Relaxed structures: P-3m1 MgCl2(0001) on R-3m CsICl2(01-12)

6 cells of MgCl2(0001) on 2 of CsICl2(01-12), with [1-100] along [2-1-10]; the film is strained by +0.4% and −0.4% in the plane and −0.3% along its normal. The learned potential PET-MAD placed the film on the substrate, for up to three pairs of terminations. DFT then relaxed up to 6 Å on each side of the interface, with the rest of the substrate held and the rest of the film rigid, and the same atoms of each slab alone.

The interface (68 Cl, 10 Cs, 10 I and 24 Mg atoms), relaxed in r2SCAN+rVV10:
112
Lattice="0 6.2363 0 -10.8871 0 0 0 0 56" pbc="T T F"
Cl -9.669 3.114 6.678
Cl -4.225 3.114 6.678
I -6.113 3.12 8.344
I -0.669 3.12 8.344
Cs -8.837 0.005 8.511
Cs -3.393 0.005 8.511
Cl -8.033 3.122 10.094
Cl -2.59 3.122 10.094
Cl -6.081 0.005 10.806
Cl -0.637 0.005 10.806
I -7.995 0 12.507
I -2.551 0 12.507
Cs -10.717 3.118 12.507
Cs -5.273 3.118 12.507
Cl -9.909 0 14.195
Cl -4.465 0 14.195
Cl -7.952 3.118 14.87
Cl -2.509 3.118 14.87
Cs -7.144 0 16.558
Cs -1.701 0 16.558
I -9.866 3.118 16.558
I -4.423 3.118 16.558
Cl -6.337 3.118 18.246
Cl -0.893 3.118 18.246
Cl -9.824 0 18.921
Cl -4.38 0 18.921
I -6.294 0 20.608
I -0.85 0 20.608
Cs -9.016 3.118 20.608
Cs -3.572 3.118 20.608
Cl -8.218 0 22.303
Cl -2.775 0.006 22.303
Cl -6.222 3.062 22.966
Cl -0.781 3.182 22.966
Cs -0.048 0.096 24.607
Cs -5.497 6.155 24.619
I -2.726 3.089 24.684
I -8.17 3.161 24.683
Cl -4.667 2.948 26.268
Cl -10.111 3.311 26.268
Cl -6.037 1.556 29.149
Cl -2.385 1.569 29.13
Cl -7.83 4.684 29.141
Cl -9.648 1.538 29.172
Cl -4.202 4.723 29.172
Cl -0.591 4.695 29.159
Mg -7.837 2.602 30.517
Mg -4.206 2.613 30.489
Mg -0.581 2.603 30.512
Mg -9.649 5.715 30.533
Mg -6.026 5.726 30.54
Mg -2.392 5.736 30.542
Cl -7.836 0.522 31.907
Cl -4.207 0.549 31.897
Cl -0.58 0.531 31.906
Cl -9.652 3.637 31.891
Cl -6.02 3.637 31.888
Cl -2.396 3.638 31.887
Cl -9.659 1.556 34.986
Cl -6.029 1.556 34.986
Cl -2.401 1.556 34.986
Cl -7.844 4.675 34.986
Cl -4.215 4.675 34.986
Cl -0.586 4.675 34.986
Mg -7.844 2.594 36.351
Mg -4.215 2.594 36.351
Mg -0.586 2.594 36.351
Mg -9.659 5.712 36.351
Mg -6.029 5.712 36.351
Mg -2.401 5.712 36.351
Cl -7.844 0.514 37.716
Cl -4.215 0.514 37.716
Cl -0.586 0.514 37.716
Cl -9.659 3.632 37.716
Cl -6.029 3.632 37.716
Cl -2.401 3.632 37.716
Cl -9.659 1.556 40.813
Cl -6.029 1.556 40.813
Cl -2.401 1.556 40.813
Cl -7.844 4.675 40.813
Cl -4.215 4.675 40.813
Cl -0.586 4.675 40.813
Mg -7.844 2.594 42.178
Mg -4.215 2.594 42.178
Mg -0.586 2.594 42.178
Mg -9.659 5.712 42.178
Mg -6.029 5.712 42.178
Mg -2.401 5.712 42.178
Cl -7.844 0.514 43.544
Cl -4.215 0.514 43.544
Cl -0.586 0.514 43.544
Cl -9.659 3.632 43.544
Cl -6.029 3.632 43.544
Cl -2.401 3.632 43.544
Cl -9.664 1.541 46.611
Cl -6.035 1.541 46.611
Cl -2.406 1.541 46.611
Cl -7.849 4.659 46.611
Cl -4.22 4.659 46.611
Cl -0.591 4.659 46.611
Mg -7.851 2.579 47.974
Mg -4.222 2.579 47.974
Mg -0.593 2.579 47.974
Mg -9.666 5.697 47.974
Mg -6.037 5.697 47.974
Mg -2.408 5.697 47.974
Cl -7.849 0.498 49.348
Cl -4.22 0.498 49.348
Cl -0.591 0.498 49.348
Cl -9.664 3.616 49.348
Cl -6.035 3.616 49.348
Cl -2.406 3.616 49.348

The strained slab of P-3m1 MgCl2(0001) alone (48 Cl and 24 Mg atoms), relaxed in r2SCAN+rVV10:
72
Lattice="0 6.2363 0 -10.8871 0 0 0 0 33.6" pbc="T T F"
Cl -9.671 1.575 6.708
Cl -6.043 1.576 6.708
Cl -2.414 1.577 6.707
Cl -7.856 4.693 6.707
Cl -4.227 4.693 6.712
Cl -0.599 4.694 6.708
Mg -7.859 2.616 8.084
Mg -4.231 2.616 8.087
Mg -0.601 2.614 8.083
Mg -9.673 5.731 8.08
Mg -6.044 5.734 8.086
Mg -2.416 5.732 8.079
Cl -7.858 0.533 9.448
Cl -0.598 0.531 9.445
Cl -9.672 3.65 9.449
Cl -2.413 3.652 9.447
Cl -4.229 0.533 9.45
Cl -6.044 3.653 9.451
Cl -9.665 1.554 12.531
Cl -6.035 1.554 12.531
Cl -2.406 1.554 12.531
Cl -7.85 4.672 12.531
Cl -4.221 4.672 12.531
Cl -0.592 4.672 12.531
Mg -7.85 2.592 13.896
Mg -4.221 2.592 13.896
Mg -0.592 2.592 13.896
Mg -9.665 5.71 13.896
Mg -6.035 5.71 13.896
Mg -2.406 5.71 13.896
Cl -7.85 0.511 15.261
Cl -4.221 0.511 15.261
Cl -0.592 0.511 15.261
Cl -9.665 3.63 15.261
Cl -6.035 3.63 15.261
Cl -2.406 3.63 15.261
Cl -9.665 1.554 18.359
Cl -6.035 1.554 18.359
Cl -2.406 1.554 18.359
Cl -7.85 4.672 18.359
Cl -4.221 4.672 18.359
Cl -0.592 4.672 18.359
Mg -7.85 2.592 19.724
Mg -4.221 2.592 19.724
Mg -0.592 2.592 19.724
Mg -9.665 5.71 19.724
Mg -6.035 5.71 19.724
Mg -2.406 5.71 19.724
Cl -7.85 0.511 21.089
Cl -4.221 0.511 21.089
Cl -0.592 0.511 21.089
Cl -9.665 3.63 21.089
Cl -6.035 3.63 21.089
Cl -2.406 3.63 21.089
Cl -9.67 1.539 24.156
Cl -6.041 1.539 24.156
Cl -2.412 1.539 24.156
Cl -7.855 4.657 24.156
Cl -4.226 4.657 24.156
Cl -0.597 4.657 24.156
Mg -7.857 2.577 25.52
Mg -4.228 2.577 25.52
Mg -0.599 2.577 25.52
Mg -9.672 5.695 25.52
Mg -6.043 5.695 25.52
Mg -2.414 5.695 25.52
Cl -7.855 0.496 26.893
Cl -4.226 0.496 26.893
Cl -0.597 0.496 26.893
Cl -9.67 3.614 26.893
Cl -6.041 3.614 26.893
Cl -2.412 3.614 26.893
